Relaxed structures from a DFT study of the (11-26)[1-100] symmetric tilt grain boundary in hcp Zr

They can include metastable forms and reference structures, such as a clean host or a free molecule. Learned potentials proposed many of the starting structures, and made any amorphous part.

One form of the boundary (Zr64), relaxed in r2SCAN:
64
Lattice="5.6207 0 0 0 11.0154 0 0 0 24.5908" pbc="T T T"
Zr 3.789 3.201 0.001
Zr 4.642 8.708 0.001
Zr 0.956 4.697 1.078
Zr 1.855 10.205 1.078
Zr 4.637 0.572 1.626
Zr 3.794 6.08 1.626
Zr 1.872 2.076 2.628
Zr 0.938 7.584 2.628
Zr 4.683 3.431 3.107
Zr 3.748 8.939 3.107
Zr 1.827 4.936 4.11
Zr 0.983 10.443 4.11
Zr 3.766 0.811 4.658
Zr 4.665 6.318 4.658
Zr 0.979 2.307 5.734
Zr 1.831 7.815 5.734
Zr 3.732 3.666 6.113
Zr 4.699 9.174 6.113
Zr 1.07 5.117 7.258
Zr 1.74 10.625 7.258
Zr 4.602 1.106 7.583
Zr 3.829 6.613 7.583
Zr 1.929 2.416 9.015
Zr 4.636 3.78 9.015
Zr 0.881 7.924 9.015
Zr 3.795 9.287 9.015
Zr 4.602 1.106 10.448
Zr 3.829 6.613 10.448
Zr 1.07 5.117 10.773
Zr 1.74 10.625 10.773
Zr 3.732 3.666 11.918
Zr 4.699 9.174 11.918
Zr 0.979 2.307 12.297
Zr 1.831 7.815 12.297
Zr 3.766 0.811 13.373
Zr 4.665 6.318 13.373
Zr 1.827 4.936 13.921
Zr 0.983 10.443 13.921
Zr 4.683 3.431 14.923
Zr 3.748 8.939 14.923
Zr 1.872 2.076 15.403
Zr 0.938 7.584 15.403
Zr 4.637 0.572 16.405
Zr 3.794 6.08 16.405
Zr 0.956 4.697 16.953
Zr 1.855 10.205 16.953
Zr 3.789 3.201 18.03
Zr 4.642 8.708 18.03
Zr 0.922 1.842 18.409
Zr 1.888 7.35 18.409
Zr 3.881 0.39 19.553
Zr 4.55 5.898 19.553
Zr 1.792 4.402 19.878
Zr 1.018 9.91 19.878
Zr 1.826 1.728 21.311
Zr 4.739 3.092 21.311
Zr 0.985 7.236 21.311
Zr 3.692 8.599 21.311
Zr 1.792 4.402 22.744
Zr 1.018 9.91 22.744
Zr 3.881 0.39 23.068
Zr 4.55 5.898 23.068
Zr 0.922 1.842 24.213
Zr 1.888 7.35 24.213

One form of the boundary (Zr72), relaxed in r2SCAN:
72
Lattice="5.6207 0 0 0 11.0154 0 0 0 27.6201" pbc="T T T"
Zr 4.637 3.733 0.952
Zr 3.794 9.241 0.952
Zr 1.892 5.103 1.368
Zr 0.919 10.611 1.368
Zr 3.867 1.045 2.48
Zr 4.564 6.552 2.48
Zr 1.003 2.54 2.817
Zr 1.807 8.047 2.817
Zr 3.672 3.855 4.25
Zr 0.971 5.214 4.25
Zr 4.759 9.362 4.25
Zr 1.84 10.722 4.25
Zr 1.003 2.54 5.684
Zr 1.807 8.047 5.684
Zr 3.867 1.045 6.021
Zr 4.564 6.552 6.021
Zr 1.892 5.103 7.133
Zr 0.919 10.611 7.133
Zr 4.637 3.733 7.549
Zr 3.794 9.241 7.549
Zr 1.873 2.238 8.601
Zr 0.937 7.746 8.601
Zr 4.658 0.862 9.165
Zr 3.773 6.369 9.165
Zr 0.936 4.88 10.116
Zr 1.875 10.387 10.116
Zr 3.759 3.494 10.677
Zr 4.672 9.002 10.677
Zr 0.949 2.014 11.634
Zr 1.862 7.521 11.634
Zr 3.746 0.628 12.195
Zr 4.685 6.136 12.195
Zr 1.848 4.646 13.146
Zr 0.962 10.154 13.146
Zr 4.683 3.269 13.71
Zr 3.748 8.777 13.71
Zr 1.827 1.775 14.762
Zr 0.984 7.283 14.762
Zr 4.702 0.405 15.178
Zr 3.729 5.912 15.178
Zr 1.057 4.463 16.29
Zr 1.754 9.971 16.29
Zr 3.814 2.968 16.627
Zr 4.617 8.476 16.627
Zr 3.781 0.294 18.061
Zr 0.862 1.653 18.061
Zr 4.65 5.801 18.061
Zr 1.948 7.161 18.061
Zr 3.814 2.968 19.494
Zr 4.617 8.476 19.494
Zr 1.057 4.463 19.831
Zr 1.754 9.971 19.831
Zr 4.702 0.405 20.943
Zr 3.729 5.912 20.943
Zr 1.827 1.775 21.359
Zr 0.984 7.283 21.359
Zr 4.683 3.269 22.411
Zr 3.748 8.777 22.411
Zr 1.848 4.646 22.975
Zr 0.962 10.154 22.975
Zr 3.746 0.628 23.926
Zr 4.685 6.136 23.926
Zr 0.949 2.014 24.487
Zr 1.862 7.521 24.487
Zr 3.759 3.494 25.444
Zr 4.672 9.002 25.444
Zr 0.936 4.88 26.005
Zr 1.875 10.387 26.005
Zr 4.658 0.862 26.956
Zr 3.773 6.369 26.956
Zr 1.873 2.238 27.52
Zr 0.937 7.746 27.52

One form of the boundary (Zr68), relaxed in r2SCAN:
68
Lattice="5.6207 0 0 0 11.0154 0 0 0 25.9982" pbc="T T T"
Zr 2.27 2.754 0.405
Zr 3.172 8.262 0.405
Zr 5.023 4.225 1.129
Zr 0.33 9.65 1.139
Zr 2.224 5.635 1.949
Zr 3.084 0.145 1.96
Zr 0.341 1.601 2.601
Zr 4.999 6.982 2.666
Zr 2.31 8.508 3.533
Zr 3.164 3.032 3.559
Zr 0.387 4.318 4.05
Zr 5.016 10.046 4.08
Zr 2.221 0.362 5.098
Zr 2.938 5.86 5.197
Zr 0.259 7.5 5.462
Zr 4.992 1.707 5.579
Zr 5.308 4.591 6.798
Zr 3.252 8.659 6.827
Zr 2.369 3.151 6.982
Zr 0.313 10.099 7.01
Zr 0.628 7.215 8.229
Zr 5.362 1.992 8.347
Zr 2.682 0.352 8.612
Zr 3.4 5.869 8.71
Zr 0.604 4.538 9.728
Zr 5.233 9.826 9.758
Zr 2.457 8.539 10.25
Zr 3.311 3.001 10.275
Zr 0.622 1.474 11.143
Zr 5.279 7.109 11.207
Zr 2.537 5.652 11.849
Zr 3.396 0.127 11.859
Zr 5.291 4.142 12.669
Zr 0.598 9.733 12.68
Zr 2.449 2.754 13.404
Zr 3.351 8.262 13.404
Zr 5.291 1.365 14.138
Zr 0.598 6.79 14.128
Zr 3.396 5.381 14.948
Zr 2.537 10.871 14.959
Zr 5.279 9.414 15.6
Zr 0.622 4.034 15.665
Zr 3.311 2.507 16.532
Zr 2.457 7.984 16.558
Zr 5.233 6.697 17.049
Zr 0.604 0.969 17.08
Zr 3.4 10.654 18.098
Zr 2.682 5.155 18.196
Zr 5.362 3.515 18.461
Zr 0.628 9.308 18.578
Zr 2.369 2.357 19.826
Zr 0.313 6.424 19.797
Zr 5.308 0.917 20.009
Zr 3.252 7.864 19.981
Zr 4.992 3.8 21.229
Zr 0.259 9.023 21.346
Zr 2.938 10.663 21.611
Zr 2.221 5.146 21.709
Zr 5.016 6.477 22.727
Zr 0.387 1.19 22.757
Zr 3.164 2.476 23.249
Zr 2.31 8.015 23.275
Zr 4.999 9.541 24.142
Zr 0.341 3.907 24.207
Zr 3.084 5.363 24.848
Zr 2.224 10.888 24.858
Zr 5.023 1.283 25.679
Zr 0.33 6.873 25.668

One form of the boundary (Zr76), relaxed in r2SCAN:
76
Lattice="5.6207 0 0 0 11.0154 0 0 0 29.1147" pbc="T T T"
Zr 5.174 4.199 0.281
Zr 0.465 9.707 0.28
Zr 3.298 0.106 0.97
Zr 2.342 5.61 0.973
Zr 0.444 1.568 1.809
Zr 5.201 7.077 1.809
Zr 3.296 2.966 2.474
Zr 2.35 8.487 2.467
Zr 0.422 4.444 3.433
Zr 5.21 9.958 3.438
Zr 2.322 0.318 3.918
Zr 3.315 5.85 3.917
Zr 5.294 1.776 4.989
Zr 0.374 7.285 4.972
Zr 2.414 3.304 5.346
Zr 3.246 8.782 5.358
Zr 3.232 0.463 6.766
Zr 5.085 4.591 6.771
Zr 2.388 5.971 6.784
Zr 0.535 10.099 6.778
Zr 2.375 3.274 8.192
Zr 3.206 8.811 8.203
Zr 5.247 1.777 8.577
Zr 0.327 7.284 8.56
Zr 2.306 0.342 9.633
Zr 3.299 5.826 9.632
Zr 0.411 4.45 10.112
Zr 5.199 9.952 10.116
Zr 3.271 2.979 11.082
Zr 2.325 8.474 11.075
Zr 0.419 1.57 11.741
Zr 5.177 7.076 11.74
Zr 3.278 0.102 12.576
Zr 2.322 5.614 12.579
Zr 5.156 4.2 13.27
Zr 0.446 9.706 13.268
Zr 2.344 2.754 14.053
Zr 3.254 8.262 14.053
Zr 5.156 1.308 14.837
Zr 0.446 6.817 14.839
Zr 3.278 5.405 15.531
Zr 2.322 10.909 15.528
Zr 0.419 3.938 16.366
Zr 5.177 9.447 16.367
Zr 3.271 2.528 17.024
Zr 2.325 8.049 17.031
Zr 0.411 1.057 17.995
Zr 5.199 6.571 17.991
Zr 2.306 5.166 18.474
Zr 3.299 10.697 18.475
Zr 5.247 3.731 19.53
Zr 0.327 9.239 19.547
Zr 2.375 2.233 19.915
Zr 3.206 7.712 19.903
Zr 5.085 0.916 21.336
Zr 3.232 5.044 21.341
Zr 0.535 6.424 21.328
Zr 2.388 10.552 21.323
Zr 3.246 7.741 22.749
Zr 2.414 2.204 22.761
Zr 5.294 3.731 23.117
Zr 0.374 9.238 23.134
Zr 2.322 5.189 24.189
Zr 3.315 10.673 24.19
Zr 0.422 1.064 24.673
Zr 5.21 6.565 24.669
Zr 3.296 2.541 25.633
Zr 2.35 8.036 25.64
Zr 0.444 3.94 26.297
Zr 5.201 9.446 26.298
Zr 3.298 5.401 27.136
Zr 2.342 10.913 27.134
Zr 5.174 1.309 27.825
Zr 0.465 6.816 27.827
Zr 2.366 2.754 28.611
Zr 3.276 8.262 28.611

The cleaved cell (Zr64), relaxed in r2SCAN:
64
Lattice="5.6207 0 0 0 11.0154 0 0 0 37.5908" pbc="T T F"
Zr 3.763 5.312 7.265
Zr 4.673 10.819 7.265
Zr 1.964 1.287 7.845
Zr 0.852 6.795 7.845
Zr 4.673 2.626 8.628
Zr 3.763 8.133 8.628
Zr 1.881 4.181 9.24
Zr 0.934 9.688 9.24
Zr 3.694 0.009 10.107
Zr 4.742 5.517 10.107
Zr 0.93 1.549 10.752
Zr 1.885 7.057 10.752
Zr 3.732 2.872 11.616
Zr 4.704 8.38 11.616
Zr 0.968 4.338 12.361
Zr 1.847 9.846 12.361
Zr 4.695 0.254 13.123
Zr 3.741 5.762 13.123
Zr 1.86 1.691 13.837
Zr 0.955 7.198 13.837
Zr 4.68 3.131 14.637
Zr 3.755 8.639 14.637
Zr 1.884 4.564 15.375
Zr 0.932 10.071 15.375
Zr 3.746 0.491 16.146
Zr 4.69 5.999 16.146
Zr 0.935 1.926 16.89
Zr 1.88 7.434 16.89
Zr 3.754 3.356 17.667
Zr 4.682 8.864 17.667
Zr 0.941 4.798 18.409
Zr 1.874 10.306 18.409
Zr 4.685 0.718 19.182
Zr 3.751 6.225 19.182
Zr 1.871 2.159 19.924
Zr 0.944 7.667 19.924
Zr 4.69 3.59 20.701
Zr 3.746 9.097 20.701
Zr 1.88 5.025 21.445
Zr 0.936 10.532 21.445
Zr 3.742 0.952 22.216
Zr 4.694 6.46 22.216
Zr 0.945 2.384 22.954
Zr 1.87 7.892 22.954
Zr 3.765 3.825 23.754
Zr 4.671 9.333 23.754
Zr 0.93 5.261 24.468
Zr 1.885 10.769 24.468
Zr 4.657 1.178 25.23
Zr 3.779 6.685 25.23
Zr 1.894 2.643 25.974
Zr 0.922 8.151 25.974
Zr 4.695 3.967 26.839
Zr 3.74 9.475 26.839
Zr 0.884 -0.001 27.484
Zr 1.931 5.507 27.484
Zr 3.744 1.335 28.351
Zr 4.692 6.843 28.351
Zr 0.952 2.89 28.963
Zr 1.863 8.398 28.963
Zr 3.662 4.228 29.746
Zr 4.774 9.736 29.746
Zr 1.863 0.204 30.326
Zr 0.953 5.712 30.326

The cleaved cell (Zr64, net moment 5.1 μB), relaxed in r2SCAN:
64
Lattice="5.6207 0 0 0 11.0154 0 0 0 37.5908" pbc="T T F"
Zr 1.972 3.952 6.928
Zr 4.78 5.292 7.521
Zr 3.777 10.819 7.524
Zr 1.905 6.753 8.087
Zr 0.974 1.267 8.29
Zr 3.775 2.641 8.86
Zr 4.646 8.222 9.059
Zr 0.899 4.138 9.734
Zr 1.946 9.661 9.651
Zr 3.671 5.549 10.34
Zr 4.71 0.065 10.418
Zr 0.976 7.026 11.082
Zr 1.893 1.492 11.259
Zr 4.663 2.915 11.993
Zr 3.734 8.425 12.022
Zr 0.93 9.834 12.711
Zr 1.879 4.394 12.758
Zr 4.712 5.782 13.449
Zr 3.778 0.28 13.48
Zr 1.836 7.227 14.228
Zr 0.942 1.721 14.26
Zr 3.754 3.16 14.998
Zr 4.691 8.677 15.033
Zr 1.888 10.096 15.74
Zr 0.926 4.597 15.77
Zr 4.682 0.521 16.524
Zr 3.741 6.022 16.496
Zr 1.879 1.958 17.278
Zr 0.95 7.458 17.281
Zr 4.682 3.393 18.026
Zr 3.747 8.899 18.054
Zr 1.878 4.829 18.804
Zr 0.937 10.325 18.787
Zr 4.689 6.255 19.537
Zr 3.754 0.746 19.565
Zr 0.936 2.181 20.313
Zr 1.866 7.696 20.31
Zr 3.754 3.618 21.067
Zr 4.694 9.132 21.095
Zr 1.889 10.557 21.82
Zr 0.927 5.058 21.851
Zr 4.682 0.979 22.593
Zr 3.745 6.478 22.558
Zr 1.873 2.418 23.331
Zr 0.979 7.927 23.363
Zr 4.657 3.859 24.11
Zr 3.723 9.372 24.142
Zr 0.936 10.761 24.832
Zr 1.885 5.32 24.879
Zr 3.772 1.224 25.598
Zr 4.702 6.729 25.569
Zr 0.922 2.646 26.332
Zr 1.839 8.128 26.509
Zr 3.725 4.073 27.173
Zr 4.765 9.605 27.251
Zr 1.916 0.001 27.857
Zr 0.869 5.493 27.939
Zr 3.79 6.932 28.531
Zr 4.661 1.498 28.731
Zr 1.841 2.871 29.3
Zr 0.91 8.402 29.504
Zr 4.659 4.335 30.067
Zr 3.656 9.862 30.07
Zr 0.843 0.187 30.663

The cleaved cell (Zr64), relaxed in r2SCAN under constraints:
64
Lattice="5.6207 0 0 0 11.0154 0 0 0 37.5908" pbc="T T F"
Zr 4.654 1.049 7.197
Zr 3.778 6.557 7.197
Zr 0.842 5.079 7.711
Zr 1.969 10.586 7.711
Zr 3.768 3.729 8.595
Zr 4.663 9.237 8.595
Zr 0.943 2.212 9.089
Zr 1.868 7.719 9.089
Zr 3.701 0.826 10.042
Zr 4.73 6.334 10.042
Zr 1.859 4.856 10.616
Zr 0.951 10.363 10.616
Zr 4.716 3.447 11.619
Zr 3.716 8.955 11.619
Zr 1.872 2.076 12.14
Zr 0.938 7.584 12.14
Zr 4.637 0.572 13.142
Zr 3.794 6.08 13.142
Zr 0.956 4.697 13.69
Zr 1.855 10.205 13.69
Zr 3.789 3.201 14.767
Zr 4.642 8.708 14.767
Zr 0.922 1.842 15.146
Zr 1.888 7.35 15.146
Zr 3.881 0.39 16.29
Zr 4.55 5.898 16.29
Zr 1.792 4.402 16.615
Zr 1.019 9.91 16.615
Zr 1.826 1.728 18.048
Zr 4.739 3.092 18.048
Zr 0.985 7.236 18.048
Zr 3.692 8.599 18.048
Zr 1.792 4.402 19.481
Zr 1.019 9.91 19.481
Zr 3.881 0.39 19.805
Zr 4.55 5.898 19.805
Zr 0.922 1.842 20.95
Zr 1.888 7.35 20.95
Zr 3.789 3.201 21.329
Zr 4.642 8.708 21.329
Zr 0.956 4.697 22.406
Zr 1.855 10.205 22.406
Zr 4.637 0.572 22.954
Zr 3.794 6.08 22.954
Zr 1.872 2.076 23.956
Zr 0.938 7.584 23.956
Zr 4.689 3.46 24.487
Zr 3.742 8.968 24.487
Zr 1.843 4.929 25.378
Zr 0.967 10.436 25.378
Zr 3.742 0.856 26.036
Zr 4.689 6.364 26.036
Zr 0.91 2.229 26.989
Zr 1.901 7.737 26.989
Zr 3.671 3.707 27.55
Zr 4.76 9.215 27.55
Zr 0.946 5.086 28.478
Zr 1.864 10.594 28.478
Zr 4.669 1.107 29.052
Zr 3.762 6.615 29.052
Zr 1.975 2.457 29.878
Zr 0.835 7.965 29.878
Zr 4.685 3.923 30.394
Zr 3.746 9.431 30.394

The cleaved cell (Zr64), relaxed in r2SCAN under constraints:
64
Lattice="5.6207 0 0 0 11.0154 0 0 0 37.5908" pbc="T T F"
Zr 3.716 9.315 6.541
Zr 0.825 8.05 7.096
Zr 3.771 6.603 7.749
Zr 4.658 0.966 7.823
Zr 0.879 5.128 8.387
Zr 1.951 10.671 8.401
Zr 3.785 3.688 9.378
Zr 4.745 9.259 9.375
Zr 0.853 2.221 9.859
Zr 1.959 7.71 9.859
Zr 4.751 6.333 10.704
Zr 3.739 0.884 10.802
Zr 1.85 4.861 11.344
Zr 1.005 10.424 11.464
Zr 4.718 3.461 12.358
Zr 3.75 8.941 12.384
Zr 1.872 2.076 12.887
Zr 0.938 7.584 12.887
Zr 4.637 0.572 13.89
Zr 3.794 6.08 13.89
Zr 0.956 4.697 14.438
Zr 1.855 10.205 14.438
Zr 3.789 3.201 15.514
Zr 4.642 8.708 15.514
Zr 0.922 1.842 15.893
Zr 1.888 7.35 15.893
Zr 3.881 0.39 17.038
Zr 4.55 5.898 17.038
Zr 1.792 4.402 17.363
Zr 1.019 9.91 17.363
Zr 1.826 1.728 18.795
Zr 4.74 3.092 18.795
Zr 0.985 7.236 18.795
Zr 3.692 8.599 18.795
Zr 1.792 4.402 20.228
Zr 1.019 9.91 20.228
Zr 3.881 0.39 20.553
Zr 4.55 5.898 20.553
Zr 0.922 1.842 21.698
Zr 1.888 7.35 21.698
Zr 3.789 3.201 22.077
Zr 4.642 8.708 22.077
Zr 0.956 4.697 23.153
Zr 1.855 10.205 23.153
Zr 4.637 0.572 23.701
Zr 3.794 6.08 23.701
Zr 1.872 2.076 24.703
Zr 0.938 7.584 24.703
Zr 4.681 3.433 25.207
Zr 3.713 8.969 25.233
Zr 1.806 4.916 26.127
Zr 0.96 10.369 26.246
Zr 4.692 6.391 26.788
Zr 3.681 0.825 26.887
Zr 0.851 2.203 27.731
Zr 1.958 7.728 27.732
Zr 3.686 3.751 28.216
Zr 4.646 9.195 28.213
Zr 0.86 5.163 29.19
Zr 1.932 10.636 29.204
Zr 4.66 1.095 29.842
Zr 3.773 6.474 29.768
Zr 1.986 2.543 30.495
Zr 4.715 3.807 31.05
